Relaxed structures from a DFT study of interstitial H in amorphous InGaZnO4 of low density (5.24 g/cm³)

They can include metastable forms and reference structures, such as a clean host or a free molecule. Learned potentials proposed many of the starting structures, and made any amorphous part.

A periodic cell (Ga24HIn24O96Zn24, charge -1), relaxed in r2SCAN:
169
Lattice="13.1922 0 0 0 13.1922 0 0 0 13.1922" pbc="T T T"
O 3.646 1.855 0.074
O 9.988 6.659 0.332
Ga 8.214 0.715 0.429
O 11.503 2.679 0.367
O 6.044 8.305 0.41
O 12.303 11.713 0.472
O 2.696 12.61 0.483
In 11.578 0.484 0.57
Zn 12.932 3.959 0.77
O 7.194 5.425 0.875
O 0.504 0.825 1.016
Ga 9.901 3.308 1.103
O 12.892 5.924 1.222
O 8.496 2.22 1.446
Zn 7.168 11.161 1.402
O 1.406 9.81 1.538
In 1.015 11.887 1.561
O 5.332 12.088 1.624
Zn 4.391 6.266 1.728
O 3.272 4.615 1.779
O 8.336 12.661 1.78
In 4.075 0.559 1.94
O 2.683 7.314 2.046
In 10.901 6.471 2.184
Zn 5.895 8.595 2.326
Zn 1.026 2.12 2.355
O 10.307 4.452 2.476
In 1.485 5.668 2.481
O 10.951 0.413 2.603
Ga 7.453 5.88 2.6
O 4.243 9.562 2.703
O 0.418 3.862 2.798
Ga 2.523 8.982 2.804
O 5.464 1.943 2.885
O 7.186 9.912 2.904
O 2.78 1.837 2.978
Zn 7.334 2.391 2.964
Zn 4.075 3.332 3.041
O 5.784 6.696 2.989
O 8.916 6.932 3.098
Ga 9.253 13.13 3.345
O 0.119 11.913 3.431
O 3.083 12.344 3.412
O 7.268 4.277 3.521
O 11.95 7.582 3.628
In 4.86 11.251 3.696
Ga 12.272 0.157 3.883
Zn 8.345 8.699 3.923
O 0.373 1.452 4.184
O 8.645 1.454 4.251
Zn 10.044 4.581 4.366
O 6.12 12.766 4.363
O 1.325 6.229 4.484
O 1.768 9.264 4.475
O 9.198 11.714 4.545
O 4.162 4.359 4.631
Zn 11.473 9.08 4.623
In 2.276 0.525 4.754
Zn 5.046 6.035 4.752
Zn 5.466 1.276 4.901
In 0.055 3.429 4.941
O 11.856 4.994 4.93
Ga 12.766 6.548 4.947
Zn 0.773 10.859 4.96
Ga 7.211 4.145 5.343
O 9.727 9.076 5.323
O 11.322 0.143 5.397
O 4.268 7.671 5.36
O 7.232 8.055 5.389
In 7.335 11.517 5.52
O 5.509 10.441 5.614
O 3.742 1.599 5.724
In 2.273 7.665 5.729
O 8.9 4.77 5.787
O 12.249 10.303 5.828
O 6.719 2.493 5.905
Zn 10.67 11.563 5.869
Ga 5.65 8.662 6.019
Ga 8.257 1.47 6.087
Ga 3.483 3.42 6.064
O 1.441 12.306 6.102
O 1.684 3.747 6.185
O 6.337 5.537 6.182
Zn 8.103 6.536 6.198
O 0.041 7.464 6.527
O 12.406 2.783 6.787
O 7.686 13.11 6.834
Ga 9.337 9.035 7.113
In 11.386 1.112 7.218
O 9.476 2.185 7.33
O 8.021 10.372 7.405
Zn 12.476 9.153 7.534
O 4.373 3.851 7.577
O 2.563 6.984 7.733
O 8.986 7.326 7.702
O 10.462 12.431 7.748
Zn 0.653 3.428 7.847
Zn 6.027 4.771 7.945
O 5.642 8.53 7.904
Ga 1.206 12.224 7.901
Ga 0.815 6.667 8.131
O 10.683 9.624 8.254
In 4.091 10.945 8.344
Zn 8.532 12.281 8.296
O 13.073 0.256 8.516
O 0.324 10.662 8.558
Ga 9.203 3.401 8.72
Ga 6.856 9.681 8.735
O 7.763 4.562 8.764
O 0.181 5.146 8.873
O 2.721 12.518 8.887
In 4.184 7.574 9.131
O 1.819 2.804 9.233
O 13.082 7.89 9.179
In 11.648 11.545 9.196
O 3.084 9.325 9.426
In 3.721 3.851 9.508
O 10.31 4.786 9.5
O 5.033 5.65 9.481
In 8.779 6.367 9.533
O 5.956 11.093 9.456
Zn 2.705 1.069 9.665
Zn 11.878 6.214 9.897
O 7.963 8.831 9.911
O 4.37 1.941 10.03
Zn 9.869 9.288 10.129
O 9.554 2.263 10.2
In 1.154 9.258 10.15
O 8.532 12.482 10.174
Ga 13 0.956 10.283
O 12.467 2.678 10.452
O 10.42 7.362 10.606
H 4.088 12.544 10.72
O 11.489 13.148 10.653
Ga 9.703 0.531 10.828
In 0.826 4.04 10.814
O 11.357 10.327 10.818
O 2.7 4.844 11.037
O 5.349 7.918 10.991
Zn 6.787 12.122 11.061
O 1.381 0.701 11.199
In 10.851 3.651 11.284
O 7.762 6.332 11.409
O 4.712 12.693 11.445
In 5.76 5.719 11.488
O 12.431 5.269 11.615
In 5.271 1.714 11.839
O 1.438 7.78 11.942
In 7.202 8.939 11.944
O 0.841 10.443 11.862
O 5.253 3.8 12.04
O 6.95 0.664 12.329
Ga 10.398 8.028 12.394
O 9.164 9.322 12.36
Ga 12.229 10.395 12.41
Ga 4.487 8.051 12.635
O 6.566 10.881 12.619
O 9.793 0.559 12.674
O 9.394 4.069 12.667
Zn 13.119 6.849 12.687
O 3.503 9.567 12.76
Ga 1.89 1.166 12.904
O 1.293 3.211 12.901
In 3.322 4.106 12.93
Ga 8.545 5.657 12.943
O 4.257 6.252 12.962
O 12.028 8.602 13.001
Ga 1.699 9.234 13.016
In 4.455 11.367 13.084

A periodic cell (Ga24HIn24O96Zn24, charge -1), relaxed in HSE06:
169
Lattice="13.1922 0 0 0 13.1922 0 0 0 13.1922" pbc="T T T"
O 3.644 1.848 0.084
O 10.014 6.615 0.303
Ga 8.216 0.736 0.424
O 11.516 2.662 0.432
O 6.014 8.324 0.381
O 12.291 11.719 0.445
O 2.685 12.609 0.508
In 11.568 0.486 0.591
Zn 12.939 3.952 0.798
O 7.214 5.427 0.862
O 0.496 0.823 1.018
Ga 9.915 3.309 1.118
O 12.898 5.918 1.237
O 8.503 2.231 1.448
Zn 7.184 11.17 1.387
O 1.408 9.822 1.519
In 0.981 11.884 1.525
O 5.324 12.092 1.617
Zn 4.376 6.28 1.701
O 3.267 4.622 1.769
O 8.343 12.679 1.771
In 4.075 0.549 1.966
O 2.67 7.318 2.054
In 10.88 6.467 2.17
Zn 5.885 8.603 2.299
Zn 1.031 2.108 2.369
O 10.317 4.458 2.487
In 1.49 5.67 2.488
O 10.964 0.382 2.616
Ga 7.45 5.883 2.585
O 4.237 9.574 2.7
O 0.445 3.862 2.82
Ga 2.523 8.993 2.791
O 5.46 1.941 2.89
O 7.2 9.895 2.857
O 2.783 1.825 2.981
Zn 7.331 2.399 2.959
Zn 4.065 3.331 3.045
O 5.78 6.694 2.961
O 8.912 6.94 3.054
Ga 9.255 13.127 3.343
O 0.157 11.926 3.415
O 7.265 4.288 3.517
O 3.146 12.363 3.466
O 11.915 7.54 3.643
In 4.895 11.244 3.69
Ga 12.292 0.145 3.891
Zn 8.327 8.687 3.913
O 0.385 1.445 4.194
O 8.661 1.452 4.247
Zn 10.093 4.571 4.387
O 6.134 12.764 4.373
O 1.334 6.256 4.477
O 1.777 9.262 4.466
O 4.151 4.369 4.631
Zn 11.44 9.053 4.621
O 9.197 11.723 4.551
Zn 5.069 6.036 4.744
In 2.287 0.516 4.77
Zn 5.465 1.27 4.907
Ga 12.779 6.535 4.949
In 0.08 3.41 4.955
O 11.895 4.97 4.966
Zn 0.784 10.862 4.96
Ga 7.228 4.142 5.332
O 9.704 9.081 5.333
O 11.346 0.126 5.402
O 4.285 7.661 5.382
O 7.235 7.998 5.369
O 5.604 10.396 5.532
In 7.348 11.54 5.534
O 3.735 1.613 5.718
In 2.295 7.678 5.716
O 8.91 4.768 5.774
O 12.248 10.284 5.793
O 6.742 2.49 5.891
Zn 10.678 11.554 5.87
Ga 5.68 8.646 6.027
Ga 8.274 1.47 6.079
Ga 3.485 3.429 6.064
O 1.401 12.33 6.108
O 1.688 3.762 6.192
O 6.341 5.505 6.186
Zn 8.101 6.515 6.229
O 0.033 7.463 6.521
O 12.43 2.748 6.785
O 7.707 13.12 6.837
Ga 9.312 9.032 7.117
In 11.403 1.091 7.212
O 9.501 2.177 7.322
O 8.017 10.374 7.421
Zn 12.48 9.168 7.519
O 4.361 3.833 7.59
O 2.556 7.006 7.712
O 8.958 7.334 7.737
O 10.478 12.422 7.757
Zn 0.652 3.445 7.852
O 5.713 8.471 7.906
Ga 1.204 12.232 7.914
Zn 6.017 4.754 7.951
Ga 0.815 6.679 8.114
O 10.682 9.615 8.229
In 4.042 10.941 8.251
Zn 8.54 12.282 8.303
O 13.062 0.259 8.53
O 0.305 10.669 8.568
Ga 9.209 3.385 8.71
O 7.774 4.542 8.743
Ga 6.831 9.704 8.753
O 0.194 5.163 8.868
O 2.695 12.538 8.908
In 4.205 7.587 9.103
O 13.087 7.893 9.176
In 11.65 11.551 9.212
O 1.804 2.812 9.251
In 3.698 3.852 9.507
O 10.315 4.782 9.484
O 5.006 5.648 9.48
In 8.782 6.326 9.532
O 3.084 9.28 9.472
O 5.925 11.106 9.455
Zn 2.708 1.073 9.69
Zn 11.89 6.234 9.898
O 7.957 8.905 9.953
O 4.362 1.971 10.06
In 1.168 9.236 10.145
Zn 9.876 9.257 10.071
O 9.567 2.272 10.196
O 8.514 12.532 10.173
Ga 12.999 0.962 10.291
O 12.469 2.68 10.494
O 10.394 7.363 10.609
O 11.484 13.158 10.645
H 4.118 12.519 10.71
Ga 9.705 0.543 10.835
In 0.822 4.038 10.828
O 11.267 10.365 10.832
O 2.694 4.819 11.05
O 5.363 7.91 10.974
Zn 6.759 12.137 11.035
O 1.366 0.72 11.222
In 10.851 3.673 11.261
O 7.758 6.251 11.375
In 5.74 5.725 11.479
O 4.695 12.708 11.458
O 12.432 5.276 11.599
O 0.799 10.425 11.833
In 5.265 1.736 11.855
O 1.42 7.787 11.959
In 7.187 8.985 11.953
O 5.249 3.816 12.072
O 6.94 0.703 12.34
Ga 10.358 8.031 12.401
Ga 12.194 10.388 12.394
O 9.111 9.287 12.492
Ga 4.475 8.068 12.594
O 6.551 10.908 12.614
O 9.8 0.575 12.68
O 9.43 4.054 12.671
Zn 13.101 6.856 12.706
O 3.496 9.587 12.746
Ga 1.89 1.168 12.92
O 1.298 3.218 12.918
In 3.32 4.101 12.935
Ga 8.553 5.632 12.921
O 4.244 6.274 12.937
O 11.997 8.604 12.98
Ga 1.694 9.254 12.997
In 4.451 11.38 13.082
